Relaxed surfaces of PbTiO3 (P4mm)

Miller indices refer to the conventional cell with roughly a = 3.9 Å, c = 4.2 Å. A slab's termination, or an adsorbate's site, needn't be the most stable one. Unless it was free, the lattice is the bulk crystal's, which may come from another functional.

A (001) slab (12 O, 4 Pb and 4 Ti atoms), relaxed in PBEsol with the first 10 atoms held:
20
Lattice="3.8592 0 0 0 3.8592 0 0 0 31.2242" pbc="T T F"
O 1.93 1.93 11.617
Ti 1.93 1.93 13.378
O 1.93 0 13.758
O 0 1.93 13.758
Pb 0 0 15.34
O 1.93 1.93 15.884
Ti 1.93 1.93 17.645
O 1.93 0 18.025
O 0 1.93 18.025
Pb 0 0 19.607
O 1.93 1.93 7.043
Ti 1.93 1.93 8.664
O 1.93 0 9.3
O 0 1.93 9.3
Pb 0 0 10.62
O 1.93 1.93 20.335
Ti 1.93 1.93 22.063
O 1.93 0 22.585
O 0 1.93 22.585
Pb 0 0 24.144

A (111) slab (36 O, 12 Pb and 12 Ti atoms), relaxed in PBEsol with the first 26 atoms held:
60
Lattice="5.7534 0 0 0.5761 9.6096 0 0 0 28.4976" pbc="T T F"
O 5.424 2.922 11.948
O 2.836 7.727 11.948
O 3.847 0.523 11.952
O 2.553 2.925 11.952
O 1.258 5.328 11.952
O 5.717 7.73 11.952
Ti 0.977 3.626 12.897
Ti 4.142 8.431 12.897
Pb 3.726 2.008 13.954
Pb 1.138 6.812 13.954
O 2.836 4.627 14.247
O 6 9.432 14.247
O 1.258 2.228 14.251
O 5.717 4.63 14.251
O 4.423 7.033 14.251
O 3.129 9.435 14.251
Ti 0.977 0.526 15.196
Ti 4.142 5.331 15.196
Pb 1.138 3.713 16.253
Pb 4.302 8.517 16.253
O 2.836 1.528 16.546
O 5.717 1.53 16.55
O 4.423 3.933 16.55
O 3.129 6.335 16.55
O 6 6.332 16.546
O 1.834 8.738 16.55
O 0.455 0.422 7.232
O 3.714 5.512 7.153
Pb 2.462 7.481 7.329
O 4.254 8.544 7.8
Pb 0.902 2.337 8.301
Ti 5.687 9.332 8.448
Ti 3.906 5.197 8.84
O 3.694 3.506 9.494
O 1 8.29 9.539
O 5.029 1.211 9.583
O 2.543 6.15 9.595
O 5.465 5.826 9.672
O 2.152 1.234 9.762
Ti 3.519 1.95 10.6
Ti 0.955 6.7 10.592
Pb 0.608 0.278 11.549
Pb 3.7 5.121 11.86
Ti 4.146 2.298 17.531
Ti 1.593 7.018 17.511
Pb 1.223 0.717 18.423
Pb 4.272 5.472 18.537
O 0.216 3.017 18.767
O 3.188 3.313 18.827
O 3.234 8.003 18.753
O 1.854 5.656 18.892
O 6.211 7.948 18.883
O 4.243 0.899 19.022
Ti 4.67 8.727 19.536
Ti 1.308 4.046 19.798
O 5.698 4.989 20.701
Pb 4.193 2.679 20.844
Pb 0.947 6.985 21.08
O 2.08 3.25 21.196
O 4.852 8.301 21.24
